Relaxed surfaces of Sc4Se3S3 (P21/m)

Miller indices refer to the conventional cell with roughly a = 11.5 Å, b = 3.8 Å, c = 10.7 Å, beta = 89.0°. A slab's termination, or an adsorbate's site, needn't be the most stable one. Unless it was free, the lattice is the bulk crystal's, which may come from another functional.

A (10-1) slab (12 S, 16 Sc and 12 Se atoms), relaxed in r2SCAN+rVV10:
40
Lattice="3.7673 0 0 0 15.5802 0 0 0 29.3129" pbc="T T F"
S 2.825 6.614 7.578
Se 0.942 3.293 7.894
Se 2.825 15.573 8.463
Sc 0.942 7.671 8.813
Sc 2.825 4.581 9.06
Se 0.942 12.23 9.098
Sc 0.942 1.284 9.621
S 2.825 9.054 9.965
Sc 2.825 13.586 10.252
S 0.942 5.894 10.587
S 2.825 2.733 11.121
Sc 0.942 10.665 11.232
S 0.942 15.189 11.654
Sc 2.825 7.407 12.037
Se 2.825 12.036 12.379
Sc 0.942 4.082 12.554
Sc 2.825 0.761 12.994
Se 0.942 8.746 13.107
Se 2.825 5.373 13.725
S 0.942 2.102 14.158
S 2.825 14.964 15.155
Se 0.942 11.693 15.588
Se 2.825 8.319 16.206
Sc 0.942 0.724 16.319
Sc 2.825 12.984 16.758
Se 0.942 5.03 16.933
Sc 0.942 9.658 17.276
S 2.825 1.876 17.658
Sc 2.825 6.4 18.081
S 0.942 14.332 18.192
S 2.825 11.172 18.726
Sc 0.942 3.479 19.06
S 0.942 8.011 19.348
Sc 2.825 0.201 19.691
Se 2.825 4.835 20.215
Sc 0.942 12.485 20.253
Sc 2.825 9.395 20.5
Se 0.942 1.493 20.85
Se 2.825 13.772 21.419
S 0.942 10.452 21.735

A (112) slab (24 S, 32 Sc and 24 Se atoms), relaxed in r2SCAN+rVV10 with the first 32 atoms held:
80
Lattice="12.1039 0 0 -2.3972 12.6568 0 0 0 28.3766" pbc="T T F"
S 11.663 0.627 12.013
Sc 4.534 7.099 11.963
Se 10.571 6.948 12.06
S 1.037 4.221 12.543
Sc 6.977 4.215 12.503
S -0.43 10.511 12.463
S 2.911 1.308 12.878
Sc 9.075 1.314 12.918
S 1.981 7.674 12.958
S 4.389 4.901 13.408
Se 3.084 11.237 13.361
Sc 9.121 11.086 13.458
Se 6.799 2.017 13.935
Sc 0.646 2.076 13.854
Se 5.586 8.387 13.901
Sc -0.473 8.275 13.974
Se 8.081 5.533 14.441
Sc 0.851 11.93 14.402
Sc 2.13 5.473 14.522
Se 6.896 11.819 14.476
Sc 3.361 9.12 14.919
S 10.491 2.648 14.969
Se 9.398 8.969 15.016
S -1.603 12.532 15.419
S -0.136 6.241 15.499
Sc 5.805 6.235 15.459
S 1.739 3.328 15.833
Sc 7.902 3.334 15.873
S 0.809 9.695 15.914
Se 4.309 0.601 16.316
Sc 10.345 0.45 16.413
S 3.216 6.922 16.363
Se 4.643 6.515 7.159
Se 6.388 2.789 7.611
Se 10.373 1.274 8.254
Sc 3.062 7.613 8.714
Sc 5.393 4.907 8.99
Sc 4.708 1.449 9.085
S -1.677 11.263 9.162
Sc 8.343 2.106 9.43
S 2.41 2.208 9.48
S 0.734 8.314 9.587
S 1.755 11.878 9.859
Sc 8.156 12.115 9.999
S 3.084 5.628 10.186
Se 4.292 9.164 10.296
Sc -1.619 9.264 10.591
Sc 1.939 0.092 10.738
Se 6.696 6.272 10.742
S 5.521 2.904 10.827
Se 5.675 12.631 10.853
Sc 0.78 6.377 11.195
Sc 2.049 9.952 11.333
Se 9.26 3.51 11.41
Se 8.127 9.783 11.429
Sc 3.229 3.424 11.569
Sc -0.454 4.125 16.807
Se 4.355 10.423 16.947
Se 5.619 4.04 16.966
Sc -1.671 10.254 17.044
Sc 1.995 1.172 17.181
S 9.359 4.645 17.55
Se 6.807 7.575 17.524
Se 8.183 1.277 17.634
Sc 0.837 7.457 17.639
Sc 1.998 10.942 17.786
Se 8.19 11.042 18.08
S -0.308 1.921 18.191
Sc 4.326 8.091 18.378
S -1.377 8.328 18.517
S -0.356 11.892 18.789
S 0.365 5.341 18.897
Sc 6.536 5.443 18.947
S 2.056 8.943 19.214
Sc 10.171 6.1 19.291
Sc 9.487 2.643 19.387
Sc 9.42 12.593 19.663
Se 4.506 6.275 20.123
Se 8.492 4.76 20.765
Se 10.237 1.034 21.218

A (100) slab (6 S, 8 Sc and 6 Se atoms), relaxed in r2SCAN+rVV10:
20
Lattice="3.7673 0 0 0 10.4485 0 0 0 28.3824" pbc="T T F"
Se 2.825 5.477 8.075
Sc 0.942 6.428 9.379
Se 0.942 9.099 9.392
Sc 2.825 9.244 11.123
Se 2.825 1.44 11.386
S 2.825 6.632 11.458
Sc 0.942 1.464 13.136
Sc 0.942 6.553 13.188
S 0.942 9.23 13.256
S 0.942 4.014 13.418
S 2.825 6.616 14.964
S 2.825 1.4 15.126
Sc 2.825 4.077 15.195
Sc 2.825 9.166 15.247
S 0.942 3.998 16.925
Se 0.942 9.189 16.996
Sc 0.942 1.385 17.259
Se 2.825 1.531 18.99
Sc 2.825 4.201 19.003
Se 0.942 5.153 20.308

A (001) slab (12 S, 16 Sc and 12 Se atoms), relaxed in r2SCAN+rVV10 with the first 20 atoms held:
40
Lattice="3.7673 0 0 0 11.5027 0 0 0 33.3463" pbc="T T F"
Se 0.942 2.959 12.642
Sc 2.825 4.691 12.657
S 0.942 6.657 12.734
Sc 2.825 8.726 12.821
Se 0.942 10.45 12.791
Se 2.825 0.943 15.299
Sc 0.942 2.667 15.269
S 2.825 4.736 15.355
Sc 0.942 6.702 15.433
Se 2.825 8.434 15.448
S 0.942 2.82 17.898
Sc 2.825 0.713 17.955
S 0.942 6.347 17.972
Se 0.942 10.437 17.961
Sc 2.825 4.58 18.055
Sc 0.942 6.758 20.482
Se 2.825 0.901 20.577
S 2.825 4.991 20.566
S 2.825 8.518 20.64
Sc 0.942 10.625 20.583
S 0.942 2.895 7.293
Se 0.942 10.738 7.432
S 0.942 6.336 7.514
Sc 2.825 1.013 7.71
Sc 2.825 4.66 7.719
Sc 0.942 6.792 9.941
Sc 0.942 10.612 10.113
Se 2.825 0.917 10.243
S 2.825 5.033 10.153
S 2.825 8.586 10.163
Se 0.942 2.81 23.096
Sc 2.825 4.536 23.105
S 0.942 6.596 23.128
Sc 2.825 8.705 23.296
Se 0.942 10.421 23.274
Sc 0.942 6.529 25.634
Sc 0.942 2.599 25.736
S 2.825 4.712 25.729
Se 2.825 8.281 25.942
Se 2.825 1.148 26.477

A (210) slab (24 S, 32 Sc and 24 Se atoms), relaxed in r2SCAN+rVV10:
80
Lattice="10.4485 0 0 0.0603 13.7506 0 0 0 27.0306" pbc="T T F"
Se 1.647 6.835 6.653
Se 6.383 7.67 7.073
Se 9.355 4.046 7.179
Sc 4.014 6.877 7.482
Sc 1.273 4.702 7.945
S 3.91 4.41 8.099
S 6.475 1.555 8.188
S 1.421 1.92 8.646
Sc 8.97 2.098 8.591
Sc 4.085 2.1 8.856
S 9.227 13.177 9.169
Sc 6.536 13.123 9.274
S 3.979 13.297 9.327
Sc 1.421 13.291 9.368
Se 1.418 10.714 9.533
Sc 6.569 7.797 9.562
S 6.702 10.616 9.604
Sc 9.244 10.557 9.721
Se 3.944 7.853 9.883
Se 9.269 8.043 9.902
Se 1.274 5.22 10.511
Se 6.609 5.294 10.472
Sc 3.962 5.365 10.64
Se 9.066 2.555 11.133
Sc 1.25 2.8 11.22
S 3.903 2.567 11.279
S 6.597 13.503 11.713
Sc 9.072 0.107 11.802
S 1.378 13.694 11.823
Sc 4.021 0.086 11.883
Sc 6.494 10.903 12.126
Sc 1.496 10.972 12.133
S 9.238 11.089 12.231
S 3.996 11.288 12.368
Sc 9.283 8.221 12.486
S 6.687 8.436 12.657
Se 1.47 8.496 12.678
Sc 6.608 5.605 13.031
Se 4 5.798 13.221
Se 9.264 5.811 13.23
Se 1.305 3.112 13.801
Se 6.569 3.124 13.81
Sc 3.961 3.317 13.999
Se 9.099 0.427 14.352
S 3.882 0.487 14.374
Sc 1.286 0.701 14.545
S 6.634 11.385 14.663
S 1.391 11.584 14.799
Sc 9.134 11.702 14.897
Sc 4.135 11.77 14.905
Sc 6.548 8.837 15.147
Sc 1.497 8.816 15.229
S 9.252 8.979 15.208
S 4.032 9.171 15.318
Sc 9.319 6.123 15.811
S 6.667 6.356 15.752
Se 1.503 6.368 15.898
Sc 6.607 3.557 16.39
Se 9.295 3.702 16.519
Se 3.96 3.629 16.559
Se 1.3 0.88 17.128
Se 6.625 1.07 17.148
Sc 1.386 12.116 17.309
S 3.928 12.057 17.427
Sc 4 1.126 17.469
Se 9.212 11.959 17.498
S 6.65 9.376 17.703
Sc 9.208 9.382 17.663
Sc 4.094 9.55 17.757
S 1.403 9.496 17.861
Sc 6.484 6.822 18.175
Sc 1.599 6.825 18.44
S 9.149 7.002 18.384
S 4.094 7.368 18.843
S 6.659 4.512 18.931
Sc 9.297 4.22 19.086
Sc 6.556 2.045 19.548
Se 1.214 4.876 19.852
Se 4.186 1.253 19.958
Se 8.922 2.087 20.378
